Relaxed structures from a DFT study of a vacancy of As next to a vacancy of B in BAs (F-43m)

They can include metastable forms and reference structures, such as a clean host or a free molecule. Learned potentials proposed many of the starting structures, and made any amorphous part.

A periodic cell (127 As and 127 B atoms, charge +1, net moment 3 μB), relaxed in r2SCAN:
254
Lattice="-9.5691 9.5691 9.5691 9.5691 -9.5691 9.5691 9.5691 9.5691 -9.5691" pbc="T T T"
As 8.373 8.372 -8.374
B 9.569 7.176 -7.177
B 7.176 9.565 -7.177
As 8.373 5.98 -5.981
As 5.98 8.371 -5.981
As 8.373 10.759 -5.981
As 5.977 13.155 -5.962
B 4.784 4.786 -4.784
B 9.569 4.784 -4.785
B 7.177 7.176 -4.785
B 4.784 9.567 -4.785
B 9.569 9.565 -4.784
B 7.178 11.949 -4.786
As 3.588 3.59 -3.589
As 8.373 3.59 -3.589
As 13.157 3.589 -3.59
As 5.98 5.981 -3.588
As 10.765 5.981 -3.589
As 3.588 8.373 -3.587
As 8.372 8.371 -3.588
As 5.978 10.761 -3.586
As 3.584 13.155 -3.586
B 4.783 2.395 -2.391
B 9.568 2.393 -2.395
B 2.391 4.789 -2.39
B 7.176 4.786 -2.392
B 11.96 4.782 -2.394
B 4.784 7.178 -2.392
B 9.569 7.176 -2.392
B 2.392 9.569 -2.392
B 7.177 9.567 -2.392
B 4.784 11.961 -2.392
As 3.589 1.197 -1.197
As 8.376 1.199 -1.195
As 13.158 1.197 -1.197
As 1.199 3.593 -1.195
As 5.98 3.59 -1.196
As 10.766 3.589 -1.197
As 3.587 5.982 -1.195
As 8.372 5.981 -1.196
As 1.198 8.375 -1.195
As 5.979 8.373 -1.196
As 3.587 10.765 -1.195
As 8.369 10.76 -1.191
As 1.195 13.157 -1.196
As 5.978 13.155 -1.192
As 3.583 15.546 -1.191
B -0.001 0 0
B 4.782 0.002 0.002
B 9.568 0 0
B 2.39 2.398 0.002
B 7.174 2.395 0.001
B 11.959 2.391 -0.002
B 16.74 2.385 -0.007
B 0.004 4.805 0.005
B 4.782 4.789 0.001
B 9.568 4.785 -0.001
B 14.346 4.779 -0.007
B 2.383 7.175 0.009
B 7.176 7.177 0
B -0.002 9.561 0.009
B 4.784 9.569 0
B 2.392 11.962 0
B 0 14.354 0
As 3.588 -1.196 1.196
As 8.373 -1.195 1.197
As 13.157 -1.196 1.197
As 1.197 1.196 1.195
As 5.981 1.197 1.195
As 10.765 1.196 1.197
As 15.551 1.195 1.197
As -1.175 3.596 1.198
As 3.587 3.593 1.193
As 8.373 3.589 1.196
As 13.156 3.59 1.197
As 1.182 6.011 1.21
As 5.98 5.982 1.196
As 10.764 5.981 1.195
As -1.166 8.359 1.21
As 3.587 8.375 1.194
As 8.371 8.373 1.197
As 1.198 10.765 1.194
As 5.979 10.765 1.197
As -1.195 13.158 1.196
As 3.588 13.157 1.197
As 1.195 15.549 1.197
B 4.784 -2.392 2.393
B 9.569 -2.392 2.393
B 14.353 -2.393 2.392
B 2.392 0 2.393
B 7.176 0.001 2.394
B 11.958 -0.003 2.39
B -0.005 2.385 2.396
B 4.785 2.395 2.393
B 9.568 2.392 2.392
B 14.341 2.38 2.385
B 2.386 4.805 2.388
B 7.176 4.786 2.392
B 11.957 4.784 2.392
B 4.783 7.18 2.389
B 9.568 7.177 2.392
B -2.372 9.564 2.388
B 2.383 9.561 2.394
B 7.176 9.57 2.392
B 0.002 11.96 2.389
B 4.784 11.962 2.392
B -2.392 14.353 2.392
B 2.392 14.354 2.392
As 3.588 -3.588 3.588
As 8.373 -3.588 3.589
As 13.157 -3.588 3.589
As 1.197 -1.197 3.588
As 5.981 -1.196 3.588
As 10.764 -1.197 3.59
As 3.591 1.195 3.585
As 8.373 1.196 3.589
As 13.152 1.191 3.592
As 1.193 3.596 3.567
As 5.981 3.589 3.588
As 10.763 3.588 3.589
As 3.589 5.983 3.586
As 8.372 5.981 3.588
As 13.151 5.981 3.588
As 1.182 8.359 3.558
As 5.98 8.373 3.587
As -1.194 10.767 3.586
As 3.587 10.765 3.588
As -3.589 13.159 3.588
As 1.196 13.158 3.587
B 4.784 -4.785 4.784
B 9.569 -4.784 4.785
B 2.393 -2.393 4.785
B 7.177 -2.391 4.785
B 11.961 -2.392 4.785
B 4.786 -0.001 4.787
B 9.569 0.001 4.785
B 2.399 2.385 4.791
B 7.177 2.393 4.785
B 11.958 2.392 4.784
B 4.786 4.787 4.782
B 9.568 4.785 4.784
B 14.341 4.787 4.783
B 2.386 7.182 4.764
B 7.176 7.178 4.784
B 11.957 7.178 4.785
B -4.792 9.577 4.791
B 0.004 9.564 4.764
B 4.782 9.569 4.781
B -2.391 11.963 4.782
B 2.391 11.959 4.781
B 0.14 4.635 4.935
B -2.543 7.318 4.935
As 8.373 -5.98 5.98
As 5.981 -3.588 5.98
As 10.765 -3.587 5.981
As 3.589 -1.195 5.98
As 8.374 -1.196 5.981
As 1.195 1.195 5.979
As 5.982 1.197 5.981
As 10.764 1.196 5.982
As -1.215 3.586 5.984
As 3.589 3.591 5.978
As 8.372 3.588 5.981
As -3.592 5.963 5.984
As 1.193 6.002 5.973
As 5.981 5.981 5.98
As 10.763 5.981 5.981
As -1.175 8.371 5.973
As 3.587 8.376 5.976
As 8.373 8.373 5.98
As -3.586 10.767 5.978
As 1.199 10.764 5.976
As 5.98 10.766 5.979
B 9.568 -7.174 7.177
B 7.179 -4.782 7.175
B 4.786 -2.393 7.177
B 9.572 -2.389 7.178
B 2.394 -0.002 7.179
B 7.18 -0.001 7.179
B 0.007 2.38 7.189
B 4.787 2.391 7.178
B 9.569 2.393 7.177
B -2.391 4.787 7.189
B 2.399 4.779 7.184
B 7.177 4.784 7.177
B 11.958 4.785 7.177
B -4.797 7.184 7.189
B -0.005 7.173 7.185
B 4.784 7.177 7.175
B 9.568 7.178 7.177
B -7.179 9.571 7.179
B -2.399 9.577 7.184
B 2.39 9.568 7.172
B 7.174 9.568 7.175
B 4.783 11.96 7.174
As 5.983 -5.978 8.372
As 3.587 -3.585 8.37
As 8.375 -3.586 8.372
As 1.195 -1.196 8.373
As 5.985 -1.193 8.374
As 3.589 1.197 8.372
As 8.373 1.196 8.374
As 1.195 3.59 8.374
As 5.982 3.589 8.373
As -1.196 5.981 8.379
As 3.591 5.985 8.374
As 8.373 5.981 8.373
As -8.374 8.373 8.373
As -3.588 8.372 8.374
As 1.197 8.374 8.373
As 5.981 8.374 8.372
B 2.392 -2.393 9.569
B 7.197 -2.387 9.575
B 0.002 -0.003 9.572
B 4.789 -0.002 9.571
B -2.392 2.392 9.572
B 2.394 2.391 9.571
B 7.18 2.39 9.57
B -4.786 4.785 9.572
B 0 4.784 9.573
B 4.786 4.782 9.57
B -7.18 7.179 9.572
B -2.393 7.178 9.573
B 2.392 7.177 9.569
B 7.176 7.176 9.568
B 4.782 9.567 9.567
As 5.988 -3.567 10.768
As 3.588 -1.195 10.764
As 1.195 1.196 10.766
As 5.985 1.195 10.762
As -1.197 3.588 10.767
As 3.589 3.589 10.764
As -3.589 5.981 10.767
As 1.197 5.981 10.766
As 5.981 5.981 10.765
B 7.026 -4.934 11.821
B 4.776 -2.396 11.966
B 2.392 0 11.962
B 0 2.392 11.962
B 4.786 2.393 11.962
B -2.392 4.785 11.962
B 2.393 4.785 11.963
As 5.988 -1.198 13.136
As 1.195 -1.195 13.157
As -1.197 1.196 13.157
As 3.587 1.199 13.154
As -3.589 3.588 13.158
As 1.196 3.589 13.157
B -0.002 0.001 14.354
B -2.393 2.393 14.353
B 2.391 2.395 14.356
As 3.587 -1.197 15.549
As 1.197 1.197 15.549
As -1.193 1.195 17.939
